Relaxed structures: P42/mnm RuO2(101) on P63/mmc InSe(0001)

4 cells of RuO2(101) on 7 of InSe(0001), with [1-2-1] along [5-4-10]; the film is strained by +3.2% and −2.2% in the plane and −0.5% along its normal. The learned potential PET-MAD placed the film on the substrate, for up to three pairs of terminations. DFT then relaxed up to 6 Å on each side of the interface, with the rest of the substrate held and the rest of the film rigid, and the same atoms of each slab alone.

The interface (42 In, 80 O, 40 Ru and 42 Se atoms), relaxed in r2SCAN+rVV10:
204
Lattice="-2.0128 10.4589 0 -8.0513 -6.9726 0 0 0 50.4" pbc="T T F"
Se -8.045 -4.643 7.189
Se -6.032 -1.156 7.189
Se -2.006 -1.156 7.189
Se -8.045 2.33 7.189
Se -4.019 2.33 7.189
Se -6.032 5.816 7.189
Se -2.006 5.816 7.189
In -8.045 -2.317 8.458
In -4.02 -2.317 8.458
In -6.033 1.17 8.458
In -2.007 1.17 8.458
In -8.045 4.656 8.458
In -4.02 4.656 8.458
In -2.007 8.142 8.458
In -8.051 -2.324 11.256
In -4.026 -2.324 11.256
In -6.038 1.162 11.256
In -2.013 1.162 11.256
In -8.051 4.648 11.256
In -4.026 4.648 11.256
In -2.013 8.135 11.256
Se -8.051 -4.648 12.523
Se -6.038 -1.162 12.523
Se -2.013 -1.162 12.523
Se -8.051 2.324 12.523
Se -4.026 2.324 12.523
Se -6.038 5.811 12.523
Se -2.013 5.811 12.523
Se -8.051 -2.324 15.653
Se -4.026 -2.324 15.653
Se -6.038 1.162 15.653
Se -2.013 1.162 15.653
Se -8.051 4.648 15.653
Se -4.026 4.648 15.653
Se -2.013 8.135 15.653
In -8.051 -4.648 16.92
In -6.038 -1.162 16.92
In -2.013 -1.162 16.92
In -8.051 2.324 16.92
In -4.026 2.324 16.92
In -6.038 5.811 16.92
In -2.013 5.811 16.92
In -8.051 -4.648 19.711
In -6.038 -1.162 19.711
In -2.013 -1.162 19.711
In -8.051 2.324 19.711
In -4.026 2.324 19.711
In -6.038 5.811 19.711
In -2.013 5.811 19.711
Se -8.051 -2.324 20.979
Se -4.026 -2.324 20.979
Se -6.038 1.162 20.979
Se -2.013 1.162 20.979
Se -8.051 4.648 20.979
Se -4.026 4.648 20.979
Se -2.013 8.135 20.979
Se -8.051 -4.648 24.108
Se -6.038 -1.162 24.108
Se -2.013 -1.162 24.108
Se -8.051 2.324 24.108
Se -4.026 2.324 24.108
Se -6.038 5.811 24.108
Se -2.013 5.811 24.108
In -4.016 -2.318 25.332
In -6.026 1.17 25.308
In -8.048 4.651 25.338
In -8.07 -2.334 25.373
In -2.015 1.159 25.422
In -4.024 4.656 25.4
In -2.03 8.122 25.409
In -5.985 1.166 28.032
In -4.016 -2.273 28.08
In -8.021 4.598 28.087
In -8.092 -2.413 28.166
In -4.053 4.696 28.226
In -2.07 8.056 28.241
In -2.039 1.146 28.272
Se -6.08 -1.144 29.232
Se -8.002 2.248 29.262
Se -7.947 -4.745 29.436
Se -6.121 5.917 29.366
Se -2.074 -1.19 29.532
Se -4.079 2.375 29.465
Se -1.994 5.736 29.559
O -6.934 -2.488 31.784
O -5.173 -0.378 31.839
O -2.832 0.971 31.822
O -1.229 3.132 31.805
O -5.86 4.419 31.812
O -4.202 6.561 31.771
O -1.871 8.001 31.759
O -8.224 3.16 31.881
Ru -7.555 -4.114 32.446
Ru -5.898 6.178 32.438
Ru -2.486 6.344 32.421
Ru -6.867 -0.775 32.489
Ru -3.455 -0.644 32.485
Ru -9.892 2.719 32.52
Ru -2.887 2.706 32.484
Ru -6.5 2.853 32.517
O -8.169 -5.922 33.179
O -5.772 -4.634 33.152
O -4.117 -2.462 33.171
O -8.79 -1.129 33.175
O -1.725 -1.149 33.202
O -7.147 1.025 33.191
O -4.758 2.32 33.193
O -3.132 4.528 33.167
O -8.17 -3.687 34.228
O -6.556 -1.495 34.241
O -4.124 -0.216 34.245
O -2.532 2.013 34.249
O -5.559 5.496 34.22
O -3.131 6.769 34.207
O -9.57 1.99 34.26
O -7.158 3.277 34.272
Ru -8.357 -1.901 34.95
Ru -7.35 5.078 34.949
Ru -3.812 5.062 34.94
Ru -4.805 -1.926 34.953
Ru -7.825 1.562 34.974
Ru -4.318 1.578 34.968
Ru -0.79 1.575 34.96
Ru -3.311 8.547 34.965
O -7.116 -5.818 35.712
O -5.494 -3.622 35.711
O -3.084 -2.338 35.714
O -8.509 -0.139 35.721
O -1.463 -0.136 35.72
O -6.1 1.145 35.718
O -4.488 3.353 35.712
O -2.087 4.644 35.708
O -7.915 -2.684 36.732
O -5.518 -1.379 36.735
O -3.886 0.804 36.747
O -8.537 2.108 36.747
O -1.495 2.11 36.743
O -6.907 4.296 36.738
O -4.518 5.596 36.729
O -2.88 7.77 36.741
Ru -6.179 -3.09 37.49
Ru -9.199 0.396 37.49
Ru -5.677 0.395 37.489
Ru -2.154 0.396 37.49
Ru -8.696 3.881 37.489
Ru -5.173 3.882 37.49
Ru -1.651 3.881 37.489
Ru -4.67 7.368 37.489
O -6.822 -4.795 38.256
O -4.433 -3.457 38.257
O -2.796 -1.309 38.256
O -7.452 0.029 38.257
O -0.407 0.029 38.257
O -5.816 2.177 38.256
O -3.427 3.515 38.257
O -1.79 5.664 38.256
O -6.878 -2.552 39.258
O -5.247 -0.367 39.258
O -2.852 0.935 39.258
O -8.266 3.12 39.258
O -1.221 3.12 39.258
O -5.871 4.421 39.258
O -4.24 6.606 39.258
O -1.845 7.907 39.258
Ru -7.543 -4.241 40.029
Ru -7.015 -0.783 40.027
Ru -3.518 -0.755 40.029
Ru -6.537 2.731 40.029
Ru -2.989 2.703 40.027
Ru -6.008 6.189 40.027
Ru -2.511 6.218 40.029
Ru -1.983 9.676 40.027
O -8.195 -5.962 40.756
O -5.79 -4.67 40.755
O -4.169 -2.476 40.756
O -8.809 -1.184 40.755
O -1.764 -1.184 40.755
O -7.188 1.011 40.756
O -4.784 2.302 40.755
O -3.163 4.497 40.756
O -8.233 -3.682 41.806
O -6.559 -1.549 41.802
O -4.207 -0.196 41.806
O -9.579 1.937 41.802
O -2.534 1.937 41.802
O -7.226 3.29 41.806
O -5.553 5.424 41.802
O -3.201 6.777 41.806
Ru -4.799 -2.039 42.515
Ru -8.466 -1.87 42.514
Ru -7.818 1.448 42.515
Ru -0.773 1.448 42.515
Ru -4.44 1.616 42.514
Ru -3.792 4.934 42.515
Ru -7.459 5.103 42.514
Ru -3.433 8.589 42.514
O -7.122 -5.71 43.224
O -5.391 -3.642 43.228
O -3.097 -2.224 43.224
O -8.411 -0.156 43.228
O -1.366 -0.156 43.228
O -6.116 1.263 43.224
O -4.385 3.331 43.228
O -2.09 4.749 43.224

The strained slab of P42/mnm RuO2(101) alone (80 O and 40 Ru atoms), relaxed in r2SCAN+rVV10:
120
Lattice="-2.0128 10.4589 0 -8.0513 -6.9726 0 0 0 25.6" pbc="T T F"
O -6.923 -2.485 7.079
O -5.186 -0.423 7.075
O -2.897 1.001 7.079
O -8.206 3.063 7.075
O -1.161 3.063 7.075
O -5.917 4.487 7.079
O -4.18 6.549 7.075
O -1.891 7.973 7.079
Ru -7.511 -4.09 7.788
Ru -6.858 -0.775 7.787
Ru -3.485 -0.604 7.788
Ru -9.878 2.711 7.787
Ru -2.833 2.711 7.787
Ru -6.505 2.882 7.788
Ru -5.852 6.197 7.787
Ru -2.479 6.368 7.788
O -8.116 -5.94 8.493
O -5.759 -4.596 8.491
O -4.09 -2.454 8.493
O -8.778 -1.109 8.491
O -1.733 -1.109 8.491
O -7.11 1.032 8.493
O -4.753 2.377 8.491
O -3.085 4.519 8.493
O -8.184 -3.684 9.539
O -6.552 -1.501 9.539
O -4.158 -0.198 9.539
O -9.571 1.985 9.539
O -2.526 1.985 9.539
O -7.178 3.289 9.539
O -5.546 5.471 9.54
O -3.152 6.775 9.539
Ru -8.345 -1.894 10.261
Ru -4.804 -1.913 10.263
Ru -7.823 1.573 10.263
Ru -4.319 1.593 10.261
Ru -0.778 1.573 10.263
Ru -7.338 5.079 10.261
Ru -3.797 5.059 10.263
Ru -3.313 8.565 10.261
O -7.105 -5.804 11.026
O -5.477 -3.614 11.027
O -3.08 -2.318 11.026
O -8.496 -0.128 11.027
O -1.452 -0.128 11.027
O -6.099 1.168 11.027
O -4.471 3.358 11.027
O -2.073 4.655 11.027
O -7.903 -2.675 12.044
O -5.516 -1.366 12.044
O -3.878 0.811 12.044
O -8.535 2.12 12.044
O -1.49 2.12 12.044
O -6.897 4.297 12.044
O -4.509 5.607 12.043
O -2.871 7.784 12.044
Ru -6.17 -3.079 12.798
Ru -9.189 0.408 12.798
Ru -5.667 0.407 12.797
Ru -2.144 0.408 12.798
Ru -8.687 3.893 12.797
Ru -5.163 3.894 12.798
Ru -1.642 3.893 12.797
Ru -4.661 7.38 12.797
O -6.812 -4.783 13.565
O -4.423 -3.446 13.566
O -2.787 -1.297 13.565
O -7.443 0.04 13.566
O -0.398 0.04 13.566
O -5.806 2.189 13.565
O -3.417 3.527 13.566
O -1.78 5.675 13.565
O -6.868 -2.54 14.566
O -5.237 -0.355 14.566
O -2.842 0.946 14.566
O -8.257 3.131 14.566
O -1.212 3.131 14.566
O -5.862 4.433 14.566
O -4.231 6.618 14.566
O -1.836 7.919 14.566
Ru -7.534 -4.229 15.338
Ru -7.005 -0.772 15.335
Ru -3.508 -0.743 15.338
Ru -6.528 2.743 15.338
Ru -2.98 2.715 15.335
Ru -5.999 6.201 15.335
Ru -2.502 6.229 15.338
Ru -1.973 9.687 15.335
O -8.185 -5.95 16.064
O -5.781 -4.659 16.064
O -4.16 -2.464 16.064
O -8.8 -1.172 16.064
O -1.755 -1.172 16.064
O -7.179 1.022 16.064
O -4.774 2.314 16.064
O -3.153 4.509 16.064
O -8.223 -3.671 17.114
O -6.55 -1.537 17.11
O -4.198 -0.184 17.114
O -9.569 1.949 17.11
O -2.524 1.949 17.11
O -7.217 3.302 17.114
O -5.543 5.435 17.11
O -3.191 6.788 17.114
Ru -4.789 -2.027 17.823
Ru -8.456 -1.858 17.823
Ru -7.809 1.459 17.823
Ru -0.764 1.459 17.823
Ru -4.43 1.628 17.823
Ru -3.783 4.946 17.823
Ru -7.45 5.114 17.823
Ru -3.424 8.601 17.823
O -7.113 -5.698 18.532
O -5.382 -3.63 18.536
O -3.087 -2.212 18.532
O -8.401 -0.144 18.536
O -1.356 -0.144 18.536
O -6.106 1.274 18.532
O -4.375 3.342 18.536
O -2.081 4.76 18.532
